Relaxed structures from a DFT study of these cases:
- the etch step (*Si)GeF3 + F(g) → *Si• + GeF4(g) (F• breaking the last Ge-Si back bond, from the Ge side; once the site has reacted with 2 F2; Ge in place of the reacting Si atom) on Si(100)-(2×1), with one F on each dimer atom
- the etch step F(g) → F (on the site's own Ge), with the surface's Si-Si and Ge-F parted (the first reaction of F• near the Ge-Si back bond of (*Si)GeF3; once the site has reacted with 2 F2; Ge in place of the reacting Si atom) on Si(100)-(2×1), with one F on each dimer atom

They can include metastable forms and reference structures, such as a clean host or a free molecule. Learned potentials proposed many of the starting structures, and made any amorphous part.

A slab (F13GeH16Si55), relaxed in r2SCAN+rVV10 with the first 32 atoms held:
85
Lattice="10.8715 0 0 0 10.8715 0 0 0 25" pbc="T T F"
H 0.806 0.806 6.004
H 6.24 0.804 6
H 1.912 1.912 6.004
H 7.35 1.914 6
H 3.523 3.523 6.004
H 8.957 3.522 6
H 4.63 4.63 6.004
H 10.068 4.632 6
H 0.804 6.24 6
H 6.241 6.241 6.004
H 1.914 7.35 6
H 7.348 7.348 6.004
H 3.522 8.957 6
H 8.959 8.959 6.004
H 4.632 10.068 6
H 10.066 10.066 6.004
Si 0 0 6.927
Si 5.436 0 6.927
Si 2.718 2.718 6.927
Si 8.154 2.718 6.927
Si 0 5.436 6.927
Si 5.436 5.436 6.927
Si 2.718 8.154 6.927
Si 8.154 8.154 6.927
Si 4.077 1.359 8.286
Si 9.513 1.359 8.286
Si 1.359 4.077 8.286
Si 6.795 4.077 8.286
Si 4.077 6.795 8.286
Si 9.513 6.795 8.286
Si 1.359 9.513 8.286
Si 6.795 9.513 8.286
Si 10.848 2.739 9.644
Si 5.429 8.153 9.646
Si 2.736 10.853 9.619
Si 8.135 0.02 9.654
Si 5.449 2.711 9.657
Si 8.163 5.418 9.667
Si 2.698 5.459 9.656
Si 0.028 8.128 9.652
Si 1.336 1.323 10.903
Si 9.513 9.497 10.93
Si 4.066 4.084 10.958
Si 6.756 6.76 10.983
Si 4.093 9.534 11.009
Si 6.802 1.383 11.072
Si 9.547 4.1 11.08
Si 1.381 6.812 11.088
Si 2.71 2.656 12.214
Si 8.161 8.129 12.26
Si 10.861 10.862 12.271
Si 5.359 5.438 12.375
Si 2.748 8.231 12.442
Si 5.442 10.854 12.448
Si 8.155 2.76 12.483
Si 0.04 5.443 12.521
Si 9.544 1.296 13.721
Si 3.989 1.358 13.694
Si 1.393 3.883 13.698
Si 9.465 6.847 13.746
Si 6.911 9.49 13.695
Si 1.307 9.573 13.736
Si 6.749 4.176 13.784
Si 4.185 6.946 13.751
F 2.648 4.397 14.614
F 1.331 6.631 14.829
Si 2.193 0.493 14.995
Si 0.446 2.164 14.983
Si 5.448 2.644 15.039
Si 7.655 5.997 15.023
Si 6.012 7.761 15.013
Si 10.402 8.634 14.965
Si 8.703 10.346 14.954
F 6.509 1.587 15.595
Ge 2.947 6.531 15.796
F 4.698 3.247 16.282
F 2.847 8.194 16.306
F 4.589 6.055 16.427
F 5.764 8.42 16.436
F 2.633 0.171 16.487
F 0.028 2.595 16.458
F 8.082 5.564 16.494
F 10.696 8.319 16.493
F 8.358 10.693 16.47
F 2.142 5.592 16.977

A slab (F13GeH16Si55), relaxed in r2SCAN+rVV10 with the first 32 atoms held:
85
Lattice="10.8715 0 0 0 10.8715 0 0 0 27.5" pbc="T T F"
H 0.806 0.806 6.004
H 6.24 0.804 6
H 1.912 1.912 6.004
H 7.35 1.914 6
H 3.523 3.523 6.004
H 8.957 3.522 6
H 4.63 4.63 6.004
H 10.068 4.632 6
H 0.804 6.24 6
H 6.241 6.241 6.004
H 1.914 7.35 6
H 7.348 7.348 6.004
H 3.522 8.957 6
H 8.959 8.959 6.004
H 4.632 10.068 6
H 10.066 10.066 6.004
Si 0 0 6.927
Si 5.436 0 6.927
Si 2.718 2.718 6.927
Si 8.154 2.718 6.927
Si 0 5.436 6.927
Si 5.436 5.436 6.927
Si 2.718 8.154 6.927
Si 8.154 8.154 6.927
Si 4.077 1.359 8.286
Si 9.513 1.359 8.286
Si 1.359 4.077 8.286
Si 6.795 4.077 8.286
Si 4.077 6.795 8.286
Si 9.513 6.795 8.286
Si 1.359 9.513 8.286
Si 6.795 9.513 8.286
Si 10.848 2.739 9.644
Si 5.429 8.153 9.646
Si 2.736 10.853 9.619
Si 8.135 0.02 9.654
Si 5.449 2.711 9.657
Si 8.163 5.418 9.667
Si 2.698 5.459 9.656
Si 0.028 8.128 9.652
Si 1.336 1.323 10.903
Si 9.513 9.497 10.93
Si 4.066 4.084 10.958
Si 6.756 6.76 10.983
Si 4.093 9.534 11.009
Si 6.802 1.383 11.072
Si 9.547 4.1 11.08
Si 1.381 6.812 11.088
Si 2.71 2.656 12.214
Si 8.161 8.129 12.26
Si 10.861 10.862 12.271
Si 5.359 5.438 12.375
Si 2.748 8.231 12.442
Si 5.442 10.854 12.448
Si 8.155 2.76 12.483
Si 0.04 5.443 12.521
Si 9.544 1.296 13.721
Si 3.989 1.358 13.694
Si 1.393 3.883 13.698
Si 9.465 6.847 13.746
Si 6.911 9.49 13.695
Si 1.307 9.573 13.736
Si 6.749 4.176 13.784
Si 4.185 6.946 13.751
F 2.648 4.397 14.614
F 1.331 6.632 14.829
Si 2.193 0.493 14.995
Si 0.446 2.164 14.983
Si 5.448 2.644 15.039
Si 7.655 5.997 15.023
Si 6.012 7.761 15.013
Si 10.402 8.634 14.965
Si 8.703 10.346 14.954
F 6.509 1.587 15.595
Ge 2.947 6.531 15.796
F 4.698 3.247 16.282
F 2.847 8.193 16.305
F 4.588 6.055 16.427
F 5.764 8.42 16.436
F 2.633 0.171 16.487
F 0.028 2.595 16.458
F 8.082 5.565 16.494
F 10.696 8.319 16.493
F 8.358 10.693 16.47
F 2.141 5.592 16.977

A slab (F9H16Si55, net moment 1 μB), relaxed in r2SCAN+rVV10 with the first 32 atoms held:
80
Lattice="10.8715 0 0 0 10.8715 0 0 0 27.5" pbc="T T F"
H 0.806 0.806 6.004
H 6.24 0.804 6
H 1.912 1.912 6.004
H 7.35 1.914 6
H 3.523 3.523 6.004
H 8.957 3.522 6
H 4.63 4.63 6.004
H 10.068 4.632 6
H 0.804 6.24 6
H 6.241 6.241 6.004
H 1.914 7.35 6
H 7.348 7.348 6.004
H 3.522 8.957 6
H 8.959 8.959 6.004
H 4.632 10.068 6
H 10.066 10.066 6.004
Si 0 0 6.927
Si 5.436 0 6.927
Si 2.718 2.718 6.927
Si 8.154 2.718 6.927
Si 0 5.436 6.927
Si 5.436 5.436 6.927
Si 2.718 8.154 6.927
Si 8.154 8.154 6.927
Si 4.077 1.359 8.286
Si 9.513 1.359 8.286
Si 1.359 4.077 8.286
Si 6.795 4.077 8.286
Si 4.077 6.795 8.286
Si 9.513 6.795 8.286
Si 1.359 9.513 8.286
Si 6.795 9.513 8.286
Si 8.133 0.019 9.645
Si 5.455 2.697 9.645
Si 10.863 2.732 9.639
Si 8.168 5.42 9.639
Si 2.696 5.456 9.643
Si 0.019 8.133 9.646
Si 5.42 8.161 9.643
Si 2.733 10.865 9.642
Si 4.074 4.077 10.93
Si 6.783 6.777 10.949
Si 9.507 9.508 10.934
Si 1.366 1.371 10.955
Si 9.512 4.069 11.039
Si 4.075 9.511 11.042
Si 6.789 1.356 11.074
Si 1.357 6.791 11.073
Si 2.729 2.748 12.291
Si 5.409 5.417 12.289
Si 8.137 8.155 12.264
Si 10.87 10.87 12.259
Si 8.168 2.723 12.442
Si 10.842 5.43 12.443
Si 2.72 8.169 12.445
Si 5.422 10.851 12.451
Si 9.56 1.295 13.722
Si 4 1.381 13.722
Si 1.339 3.997 13.726
Si 6.771 4.14 13.718
Si 4.206 6.84 13.674
Si 9.446 6.85 13.721
Si 6.849 9.464 13.743
Si 1.302 9.564 13.723
F 2.232 4.916 14.716
Si 7.657 5.945 14.947
Si 10.37 8.648 14.916
Si 8.666 10.362 14.938
Si 2.196 0.486 14.951
Si 0.47 2.189 14.961
Si 5.415 2.735 15.011
Si 5.956 7.663 14.965
F 6.387 1.757 15.817
F 4.591 3.569 16.083
F 2.607 0.093 16.448
F 8.059 5.534 16.442
F 10.758 8.258 16.421
F 0.068 2.576 16.461
F 5.564 8.06 16.464
F 8.348 10.7 16.467
